Relaxed structures: Pnma Sr3SiO(010) on P-1 HfZrO4(001) [baddeleyite (001)]

1 cell of Sr3SiO(010) on 2 of HfZrO4(001), with [001] along [1-10]; the film is strained by +3.3% and +1.7% in the plane and −1.2% along its normal. The learned potential PET-MAD placed the film on the substrate, for up to three pairs of terminations. DFT then relaxed up to 6 Å on each side of the interface, with the rest of the substrate held and the rest of the film rigid, and the same atoms of each slab alone.

The interface (16 Hf, 74 O, 10 Si, 30 Sr and 16 Zr atoms), relaxed in r2SCAN+rVV10:
146
Lattice="-5.1058 5.1936 0 -5.1307 -5.1936 0 0 0 60.48" pbc="T T F"
O -7.438 -1.474 7.01
O -2.32 -1.474 7.01
O -5.143 -4.119 7.352
O -5.13 1.075 7.352
Zr -8.68 -0.184 7.906
Zr -3.561 -0.184 7.906
Hf -6.309 -2.714 8.187
Hf -6.297 2.479 8.187
O -4.774 -1.516 8.668
O -4.761 3.677 8.668
O -7.875 1.356 9.075
O -2.757 1.356 9.075
O -7.499 -1.195 9.58
O -2.381 -1.195 9.58
O -5.559 -3.468 10.116
O -5.547 1.725 10.116
Hf -3.865 -2.338 10.491
Hf -3.852 2.856 10.491
Zr -6.73 0.26 10.873
Zr -1.612 0.26 10.873
O -5.064 -0.885 11.236
O -5.051 4.308 11.236
O -8.319 1.36 11.832
O -3.2 1.36 11.832
O -7.856 -1.332 12.142
O -2.737 -1.332 12.142
O -6.02 0.894 12.828
O -0.902 0.894 12.828
Zr -9.411 -0.194 13.103
Zr -4.292 -0.194 13.103
Hf -7.201 -2.783 13.531
Hf -7.189 2.41 13.531
O -5.474 -1.713 13.808
O -5.461 3.48 13.808
O -8.753 1.296 14.512
O -3.635 1.296 14.512
O -8.27 -1.251 14.728
O -3.152 -1.251 14.728
O -6.444 -3.435 15.431
O -6.431 1.758 15.431
Hf -4.716 -2.366 15.708
Hf -4.704 2.828 15.708
Zr -7.612 0.239 16.136
Zr -2.494 0.239 16.136
O -5.885 -0.85 16.411
O -5.872 4.344 16.411
O -4.086 -3.826 17.124
O -4.074 1.368 17.124
O -8.694 -1.334 17.34
O -3.575 -1.334 17.34
O -6.883 0.883 18.052
O -1.764 0.883 18.052
Zr -5.155 -0.206 18.327
Zr -5.142 4.988 18.327
Hf -2.945 -2.794 18.755
Hf -2.933 2.399 18.755
O -6.336 -1.725 19.032
O -6.324 3.469 19.032
O -4.51 -3.909 19.736
O -4.497 1.284 19.736
O -4.014 -1.262 19.951
O -4.002 3.932 19.951
O -7.294 1.747 20.655
O -2.175 1.747 20.655
Hf -5.579 -2.377 20.932
Hf -5.566 2.817 20.932
Zr -8.475 0.228 21.36
Zr -3.357 0.228 21.36
O -6.747 -0.861 21.635
O -1.629 -0.861 21.635
O -4.936 -3.833 22.333
O -4.926 1.353 22.332
O -4.447 -1.336 22.616
O -4.424 3.849 22.592
O -7.748 0.865 23.281
O -2.606 0.879 23.254
Zr -6.03 -0.221 23.579
Zr -0.899 -0.221 23.566
Hf -3.812 -2.814 23.976
Hf -3.79 2.36 23.971
O -2.067 -1.752 24.213
O -7.168 -1.76 24.265
O -5.316 -3.951 24.922
O -5.324 1.239 24.903
O -4.803 3.905 25.266
O -4.853 -1.313 25.373
O -2.948 1.633 25.843
O -8.084 1.669 25.884
Hf -6.426 2.795 26.138
Hf -6.482 -2.444 26.187
Zr -9.199 0.202 26.554
Zr -4.156 0.235 26.649
O -2.184 -0.816 26.917
O -7.525 -0.925 26.972
O -5.431 -3.664 27.548
O -5.292 1.863 27.467
O -4.266 -0.361 28.527
Sr -1.926 -0.224 29.273
Sr -4.912 -2.364 29.567
Sr -5.112 1.438 29.893
Si -7.34 -2.935 31.383
Sr -8.983 -0.295 31.402
Si -7.446 2.539 31.419
Sr -2.062 -0.252 33.399
Sr -4.861 -2.542 33.498
O -9.565 -0.072 33.758
O -4.515 -0.062 33.995
Sr -4.278 2.484 34.038
Sr -6.986 0.28 34.083
Si -6.932 -2.55 36.29
Sr -4.213 -0.434 36.292
Sr -9.937 0.186 36.291
Si -6.919 2.616 36.291
Sr -7.028 0.196 38.474
Sr -4.198 2.52 38.484
O -9.585 -0.076 38.775
O -4.469 -0.079 38.773
Sr -4.735 -2.68 39.065
Sr -1.91 -0.351 39.073
Si -7.132 -2.803 41.255
Sr -9.24 -0.345 41.258
Sr -4.728 0.273 41.257
Si -7.119 2.422 41.258
Sr -4.737 -2.68 43.449
Sr -1.911 -0.352 43.444
O -9.585 -0.077 43.739
O -4.468 -0.079 43.74
Sr -7.028 0.194 44.04
Sr -4.2 2.52 44.03
Si -6.932 -2.55 46.222
Sr -4.213 -0.434 46.223
Sr -9.937 0.186 46.223
Si -6.919 2.616 46.222
Sr -7.02 0.265 48.373
Sr -4.161 2.49 48.371
O -9.562 -0.149 48.732
O -4.532 -0.036 48.675
Sr -4.83 -2.631 49.052
Sr -1.964 -0.392 49.077
Si -7.193 -2.968 51.108
Si -7.429 2.405 51.13
Sr -9.022 -0.427 51.162
Sr -4.932 0.624 51.436
Sr -4.915 -2.51 53.208
Sr -2.099 -0.376 53.188
O -4.276 -0.431 53.394

The strained slab of Pnma Sr3SiO(010) alone (10 O, 10 Si and 30 Sr atoms), relaxed in r2SCAN+rVV10:
50
Lattice="-5.1058 5.1936 0 -5.1307 -5.1936 0 0 0 38.4" pbc="T T F"
O -4.222 -0.359 7.052
Sr -4.877 -2.435 7.261
Sr -2.043 -0.341 7.299
Sr -4.874 0.66 9.041
Sr -8.994 -0.373 9.336
Si -7.114 -2.917 9.362
Si -7.366 2.489 9.36
Sr -4.747 -2.554 11.434
Sr -1.911 -0.3 11.405
O -9.501 -0.087 11.727
O -4.475 0.026 11.789
Sr -6.969 0.307 12.104
Sr -4.133 2.551 12.102
Si -6.882 -2.488 14.238
Sr -4.162 -0.371 14.239
Sr -9.886 0.249 14.239
Si -6.869 2.678 14.238
Sr -6.978 0.258 16.422
Sr -4.148 2.582 16.432
O -9.535 -0.014 16.723
O -4.419 -0.017 16.72
Sr -4.684 -2.618 17.013
Sr -1.86 -0.289 17.021
Si -7.082 -2.74 19.202
Sr -9.189 -0.283 19.205
Sr -4.678 0.335 19.204
Si -7.069 2.484 19.205
Sr -4.686 -2.618 21.397
Sr -1.861 -0.29 21.391
O -9.535 -0.015 21.686
O -4.418 -0.017 21.688
Sr -6.978 0.257 21.988
Sr -4.15 2.582 21.977
Si -6.882 -2.488 24.169
Sr -4.162 -0.371 24.171
Sr -9.886 0.249 24.17
Si -6.869 2.678 24.17
Sr -6.969 0.327 26.321
Sr -4.111 2.552 26.319
O -4.482 0.027 26.622
O -9.512 -0.087 26.679
Sr -4.78 -2.568 27
Sr -1.914 -0.33 27.025
Si -7.143 -2.906 29.055
Sr -8.972 -0.365 29.109
Si -7.379 2.467 29.077
Sr -4.882 0.686 29.384
Sr -2.048 -0.313 31.135
Sr -4.864 -2.448 31.156
O -4.226 -0.368 31.342

The interface (16 Hf, 74 O, 10 Si, 30 Sr and 16 Zr atoms), relaxed in r2SCAN+rVV10:
146
Lattice="-5.1058 5.1936 0 -5.1307 -5.1936 0 0 0 60.48" pbc="T T F"
O -7.01 -1.061 7.07
O -1.892 -1.061 7.07
O -4.662 -3.581 7.39
O -4.649 1.612 7.39
Hf -3.125 -2.327 7.994
Hf -3.113 2.866 7.994
Zr -5.858 0.219 8.198
Zr -0.74 0.219 8.198
O -4.362 -1.016 8.734
O -4.349 4.178 8.734
O -7.433 1.336 9.13
O -2.315 1.336 9.13
O -7.093 -1.351 9.652
O -1.974 -1.351 9.652
O -5.138 -4.221 10.169
O -5.126 0.973 10.169
Zr -8.574 -0.189 10.563
Zr -3.456 -0.189 10.563
Hf -6.318 -2.779 10.946
Hf -6.305 2.415 10.946
O -4.654 -1.647 11.31
O -4.642 3.546 11.31
O -7.881 1.329 11.896
O -2.763 1.329 11.896
O -7.433 -1.22 12.213
O -2.314 -1.22 12.213
O -5.581 -3.424 12.884
O -5.569 1.769 12.884
Hf -3.854 -2.354 13.161
Hf -3.841 2.839 13.161
Zr -6.75 0.25 13.589
Zr -1.632 0.25 13.589
O -5.022 -0.838 13.864
O -5.01 4.355 13.864
O -8.329 1.379 14.577
O -3.211 1.379 14.577
O -7.831 -1.323 14.793
O -2.713 -1.323 14.793
O -6.02 0.894 15.505
O -0.902 0.894 15.505
Zr -9.411 -0.194 15.78
Zr -4.292 -0.194 15.78
Hf -7.201 -2.783 16.208
Hf -7.189 2.41 16.208
O -5.474 -1.713 16.485
O -5.461 3.48 16.485
O -8.753 1.296 17.189
O -3.635 1.296 17.189
O -8.27 -1.251 17.404
O -3.152 -1.251 17.404
O -6.444 -3.435 18.108
O -6.431 1.758 18.108
Hf -4.716 -2.366 18.385
Hf -4.704 2.828 18.385
Zr -7.612 0.239 18.813
Zr -2.494 0.239 18.813
O -5.885 -0.85 19.088
O -5.872 4.344 19.088
O -4.086 -3.826 19.801
O -4.074 1.368 19.801
O -8.694 -1.334 20.017
O -3.575 -1.334 20.017
O -6.883 0.883 20.729
O -1.764 0.883 20.729
Zr -5.155 -0.206 21.004
Zr -5.142 4.988 21.004
Hf -2.945 -2.794 21.432
Hf -2.933 2.399 21.432
O -6.336 -1.725 21.709
O -6.324 3.469 21.709
O -4.485 -3.918 22.379
O -4.49 1.272 22.397
O -4.04 -1.284 22.706
O -3.993 3.935 22.678
O -7.25 1.709 23.31
O -2.169 1.721 23.289
Hf -5.583 2.843 23.617
Hf -5.614 -2.391 23.658
Zr -3.38 0.233 24.031
Zr -8.44 0.261 24.053
O -1.664 -0.875 24.289
O -6.745 -0.905 24.474
O -4.831 -3.801 24.92
O -4.905 1.393 24.984
O -4.418 3.911 25.353
O -4.438 -1.277 25.566
O -2.471 1.092 25.789
O -7.609 1.007 26.027
Zr -0.898 -0.132 26.219
Zr -6.024 -0.138 26.409
Hf -3.667 2.408 26.528
Hf -3.678 -2.779 26.847
O -2.014 -1.477 27.111
O -7.221 -1.646 27.241
O -5.247 -4.049 27.467
O -4.694 1.066 27.58
O -3.843 -2.411 28.79
Sr -3.203 -0.256 29.223
Sr -6.147 -2.56 29.344
Sr -8.398 1.798 31.098
Sr -4.317 2.776 31.334
Si -5.982 -0.135 31.359
Si -1.058 0.083 31.452
Sr -6.295 -2.53 33.435
Sr -3.49 -0.236 33.439
O -3.798 2.467 33.735
O -3.701 -2.831 33.76
Sr -9.143 -0.165 34.108
Sr -6.319 2.118 34.126
Sr -4.02 -2.431 36.249
Si -6.42 -0.287 36.248
Si -1.301 -0.314 36.248
Sr -3.402 2.142 36.249
Sr -9.14 -0.191 38.442
Sr -6.311 2.132 38.432
O -3.764 -2.786 38.73
O -3.754 2.405 38.733
Sr -6.323 -2.514 39.031
Sr -3.498 -0.185 39.023
Sr -3.505 -3.138 41.215
Si -6.22 -0.093 41.215
Si -1.101 -0.062 41.212
Sr -4.099 2.673 41.215
Sr -6.322 -2.513 43.401
Sr -3.496 -0.185 43.407
O -3.764 -2.786 43.698
O -3.753 2.406 43.696
Sr -9.139 -0.191 43.987
Sr -6.311 2.134 43.998
Sr -4.02 -2.431 46.181
Si -6.42 -0.287 46.18
Si -1.301 -0.314 46.18
Sr -3.402 2.142 46.18
Sr -9.178 -0.161 48.329
Sr -6.319 2.064 48.331
O -3.701 -2.829 48.632
O -3.777 2.478 48.689
Sr -6.269 -2.473 49.035
Sr -3.403 -0.234 49.01
Si -5.909 -0.076 51.087
Si -1.04 0.103 51.065
Sr -4.317 2.756 51.12
Sr -8.407 1.705 51.394
Sr -6.135 -2.49 53.146
Sr -3.318 -0.354 53.166
O -3.957 -2.434 53.352
